Relaxed structures from a DFT study of one Ag atom on free-standing monolayer 1H-TaS2 with one S vacancy in the upper face

They can include metastable forms and reference structures, such as a clean host or a free molecule. Learned potentials proposed many of the starting structures, and made any amorphous part.

A slab (AgS31Ta16), relaxed in rev-vdW-DF2:
48
Lattice="13.3021 0 0 -6.6511 11.52 0 0 0 17" pbc="T T F"
S 1.622 2.888 6.729
S 11.608 2.892 6.727
S 4.926 8.61 6.729
S 8.304 8.611 6.727
S -3.342 11.483 6.728
S 3.266 11.482 6.727
S 4.962 2.871 6.77
S 8.259 2.872 6.774
S -0.033 5.74 6.755
S 3.294 5.739 6.817
S 6.611 5.727 6.771
S 9.936 5.74 6.819
S -1.702 8.622 6.76
S 1.629 8.619 6.755
S -0.037 11.506 6.819
S 6.61 11.503 6.884
Ta 1.716 0.992 8.256
Ta 4.913 0.973 8.341
Ta 8.323 0.969 8.342
Ta 11.507 0.999 8.257
Ta -0.032 3.823 8.316
Ta 3.294 3.776 8.345
Ta 6.609 3.824 8.349
Ta 9.94 3.769 8.342
Ta -1.65 6.719 8.34
Ta 1.589 6.722 8.342
Ta 4.993 6.719 8.346
Ta 8.232 6.718 8.342
Ta -0.028 9.529 8.339
Ta 6.617 9.478 8.255
Ta -3.362 9.581 8.315
Ta 3.29 9.577 8.315
S 1.588 2.833 9.894
S 11.642 2.837 9.895
S 4.956 2.865 9.925
S 8.269 2.866 9.919
S -0.035 5.718 9.915
S 3.29 5.74 9.876
S 6.613 5.736 9.926
S 9.938 5.741 9.868
S -1.72 8.633 9.907
S 1.648 8.632 9.913
S 4.958 8.67 9.893
S 8.274 8.665 9.891
S -3.402 11.482 9.892
S -0.037 11.503 9.867
S 3.333 11.48 9.894
Ag 6.611 11.502 10.273

A slab (AgS31Ta16), relaxed in rev-vdW-DF2:
48
Lattice="13.3021 0 0 -6.6511 11.52 0 0 0 17" pbc="T T F"
Ag 11.719 0.914 6.178
S 1.681 2.911 7.605
S 5.001 2.893 7.633
S 8.278 2.901 7.606
S -1.667 3.032 7.572
S 6.646 5.742 7.633
S -4.953 8.614 7.623
S 4.971 8.608 7.605
S 3.192 11.448 7.572
S -3.285 11.503 7.623
S 6.632 0.003 7.687
S 0.018 5.761 7.657
S 3.338 5.753 7.698
S 9.965 5.775 7.687
S -1.669 8.643 7.665
S 1.671 8.624 7.657
S -6.624 11.504 8.303
Ta 11.39 1.104 9.138
Ta 4.969 1.019 9.228
Ta 8.32 1.026 9.201
Ta 1.928 1.098 9.215
Ta 0.023 3.836 9.201
Ta 3.353 3.786 9.228
Ta 6.648 3.842 9.21
Ta 9.923 3.802 9.201
Ta -1.635 6.722 9.229
Ta 1.657 6.723 9.239
Ta 5.049 6.723 9.228
Ta 8.253 6.708 9.228
Ta 6.664 9.301 9.215
Ta -3.32 9.597 9.227
Ta 0.012 9.575 9.229
Ta 3.341 9.582 9.201
S -1.647 2.871 10.747
S 3.341 11.511 10.748
S 6.661 0.009 10.753
S 1.638 2.882 10.819
S 5.01 2.896 10.81
S 8.296 2.89 10.795
S 0.003 5.732 10.791
S 6.648 5.734 10.81
S 9.974 5.747 10.753
S 3.341 5.751 10.764
S -4.963 8.644 10.822
S -1.664 8.641 10.795
S 1.689 8.651 10.791
S 4.974 8.661 10.819
S -3.316 11.496 10.822

A slab (AgS31Ta16), relaxed in rev-vdW-DF2:
48
Lattice="13.3021 0 0 -6.6511 11.52 0 0 0 17" pbc="T T F"
Ag 5.298 10.808 6.205
S -1.684 2.927 7.539
S 4.933 8.6 7.534
S 3.211 11.485 7.518
S 6.626 0.002 7.642
S 1.669 2.911 7.576
S 4.995 2.89 7.591
S 8.272 2.897 7.575
S -0.006 5.743 7.604
S 3.323 5.748 7.643
S 6.644 5.732 7.578
S 9.962 5.759 7.639
S -4.962 8.614 7.569
S -1.681 8.641 7.616
S 1.654 8.631 7.609
S -3.292 11.507 7.586
S 0.041 0.015 8.314
Ta 11.369 1.1 9.106
Ta 4.965 1.015 9.188
Ta 8.311 1.017 9.164
Ta 1.95 1.118 9.202
Ta -0.008 3.828 9.158
Ta 3.353 3.791 9.186
Ta 6.641 3.844 9.167
Ta 9.929 3.789 9.161
Ta -1.646 6.718 9.178
Ta 1.637 6.717 9.183
Ta 5.04 6.71 9.168
Ta 8.249 6.706 9.172
Ta 6.657 9.296 9.165
Ta -3.323 9.596 9.179
Ta -0.005 9.576 9.184
Ta 3.303 9.588 9.162
S 6.65 0.004 10.715
S -1.654 2.862 10.732
S -0.012 5.73 10.743
S 9.96 5.746 10.704
S 3.33 5.76 10.712
S -1.68 8.633 10.749
S 1.672 8.642 10.743
S 4.955 8.649 10.749
S 3.316 11.504 10.723
S 1.627 2.905 10.787
S 5.005 2.897 10.767
S 8.289 2.889 10.751
S 6.64 5.74 10.758
S -4.979 8.646 10.769
S -3.314 11.486 10.795

A slab (AgS31Ta16), relaxed in rev-vdW-DF2:
48
Lattice="13.3021 0 0 -6.6511 11.52 0 0 0 17" pbc="T T F"
S 10.736 2.033 5.747
S 3.166 10.303 6.109
Ta 9.402 0.755 7.106
S 5.265 8.471 7.351
S 1.404 8.406 7.501
S -4.785 8.597 7.597
S 3.493 0.078 7.715
S 3.373 5.698 7.713
S -1.627 8.612 7.703
S 6.943 0.123 7.829
Ag -1.496 2.631 7.778
S 5.104 2.936 7.811
S 1.654 2.953 7.85
S -3.216 5.715 7.824
S 6.751 5.725 7.758
S -0.031 5.635 7.857
S 8.363 2.937 7.983
Ta 3.337 9.338 8.511
S -0.104 0.199 8.767
Ta 6.807 9.43 9.024
Ta 5.041 6.741 9.202
Ta 0 9.589 9.227
S 10.166 0.146 9.297
Ta 2.001 1.058 9.312
Ta 1.731 6.706 9.266
Ta 8.376 6.75 9.314
Ta -3.218 9.638 9.273
Ta 5.101 1.047 9.373
Ta 3.441 3.889 9.371
Ta -1.601 6.779 9.38
Ta 6.691 3.938 9.455
Ta 9.89 4.078 9.557
Ta 0.278 4.006 9.654
Ta 8.084 1.234 9.826
S 11.705 2.754 10.328
S 1.901 8.825 10.543
S 4.955 8.89 10.456
S 3.427 5.874 10.849
S -4.988 8.775 10.787
S 3.429 0.002 10.918
S 6.649 5.94 10.899
S -1.579 8.713 10.882
S 1.834 2.843 11.042
S 5.044 2.925 10.98
S -3.288 5.936 11.025
S 0.12 5.942 11.03
S 0.009 11.397 11.056
S 8.337 3.092 11.253

A slab (AgS31Ta16), relaxed in rev-vdW-DF2:
48
Lattice="13.3021 0 0 -6.6511 11.52 0 0 0 17" pbc="T T F"
Ag 5.932 10.997 6.245
S 3.412 11.185 6.499
S -1.639 3.15 7.062
S 5.062 8.531 7.093
S 3.452 0.012 7.226
S 1.654 2.892 7.186
S 3.362 5.706 7.222
S 0.016 5.822 7.238
S 1.57 8.642 7.2
S -4.911 8.663 7.177
S 5.104 2.846 7.328
S 6.729 5.678 7.272
S -3.325 5.805 7.262
S -1.627 8.69 7.271
S 6.834 0.069 7.569
S 8.552 2.619 7.552
Ta 10.72 1.215 8.104
Ta 3.355 9.481 8.566
S 12.968 0.231 8.73
Ta 1.903 1.043 8.741
Ta 6.715 9.389 8.744
Ta 3.382 3.818 8.803
Ta -0.002 3.888 8.767
Ta 1.708 6.705 8.78
Ta 5.007 6.686 8.77
Ta 8.314 6.741 8.823
Ta -1.646 6.789 8.829
Ta -3.322 9.626 8.828
Ta 5.012 0.996 8.944
Ta 6.739 3.833 8.923
Ta 10.02 4.07 8.931
Ta -0.045 9.586 8.912
Ta 8.01 1.163 9.546
S 3.338 11.474 10.048
S 11.608 2.767 10.184
S 1.621 2.865 10.338
S 3.358 5.748 10.347
S 1.751 8.671 10.308
S 4.974 8.676 10.266
S 3.256 0.013 10.434
S 0.031 5.768 10.352
S 6.649 5.814 10.393
S -1.692 8.636 10.443
S -5.01 8.702 10.397
S 4.981 2.931 10.452
S -3.319 5.893 10.468
S -0.199 11.39 10.727
S 8.334 3.131 10.755

A slab (AgS31Ta16), relaxed in rev-vdW-DF2:
48
Lattice="13.3021 0 0 -6.6511 11.52 0 0 0 17" pbc="T T F"
Ag 13.296 0.003 6.728
S 6.649 0.005 7.131
S -1.626 2.857 7.104
S 1.621 2.853 7.104
S 4.992 2.885 7.072
S 8.303 2.887 7.077
S -0.001 5.738 7.084
S 3.325 5.76 7.123
S 6.648 5.755 7.071
S 9.972 5.761 7.13
S -4.994 8.685 7.107
S -1.686 8.653 7.091
S 1.683 8.653 7.086
S 4.992 8.69 7.105
S -3.368 11.502 7.106
S 3.366 11.5 7.105
Ta 6.644 3.844 8.649
Ta 1.753 1.012 8.742
Ta 4.947 0.994 8.657
Ta 8.357 0.992 8.656
Ta 11.54 1.02 8.743
Ta 0.002 3.843 8.682
Ta 3.33 3.793 8.653
Ta 9.972 3.789 8.656
Ta -1.618 6.739 8.658
Ta 1.624 6.742 8.655
Ta 5.031 6.738 8.653
Ta 8.264 6.737 8.656
Ta 6.651 9.495 8.743
Ta -3.328 9.602 8.683
Ta 0.005 9.551 8.658
Ta 3.326 9.597 8.684
S 13.296 0.003 10.111
S 6.649 0.007 10.179
S 4.998 2.892 10.228
S 8.293 2.893 10.225
S 6.646 5.746 10.229
S 0.001 5.761 10.242
S 3.328 5.758 10.18
S 9.969 5.76 10.18
S -1.667 8.642 10.238
S 1.663 8.639 10.242
S -1.66 2.913 10.272
S 1.657 2.909 10.269
S -4.964 8.63 10.271
S 4.96 8.63 10.269
S -3.306 11.503 10.271
S 3.3 11.502 10.271

A slab (S31Ta16), relaxed in rev-vdW-DF2:
47
Lattice="13.3021 0 0 -6.6511 11.52 0 0 0 17" pbc="T T F"
S -1.679 2.929 6.903
S 1.674 2.932 6.892
S 5.007 2.898 6.93
S 8.284 2.898 6.93
S 0 5.749 6.948
S 6.644 5.734 6.929
S -4.955 8.604 6.894
S -1.671 8.644 6.948
S 1.672 8.646 6.949
S 4.949 8.603 6.891
S -3.279 11.508 6.894
S 3.276 11.51 6.903
S 6.651 0.005 6.992
S 3.324 5.761 6.99
S 9.972 5.759 6.991
S 13.299 0.002 7.619
Ta 4.969 1.018 8.518
Ta 8.334 1.023 8.52
Ta 1.923 1.112 8.46
Ta 11.377 1.114 8.478
Ta 0.002 3.834 8.504
Ta 3.36 3.798 8.52
Ta 6.647 3.842 8.519
Ta 9.933 3.794 8.52
Ta -1.635 6.731 8.522
Ta 1.635 6.735 8.524
Ta 5.042 6.71 8.52
Ta 8.255 6.705 8.518
Ta 6.65 9.298 8.458
Ta -3.323 9.599 8.5
Ta 0.002 9.57 8.522
Ta 3.333 9.601 8.502
S 6.649 0.005 10.05
S -1.644 2.888 10.098
S 1.639 2.879 10.095
S 5.001 2.894 10.109
S 8.29 2.895 10.109
S -0.001 5.737 10.088
S 6.645 5.742 10.109
S 3.324 5.761 10.055
S 9.971 5.761 10.051
S -4.98 8.661 10.088
S -1.683 8.651 10.084
S 1.683 8.653 10.086
S 4.978 8.661 10.094
S -3.341 11.501 10.089
S 3.33 11.499 10.097
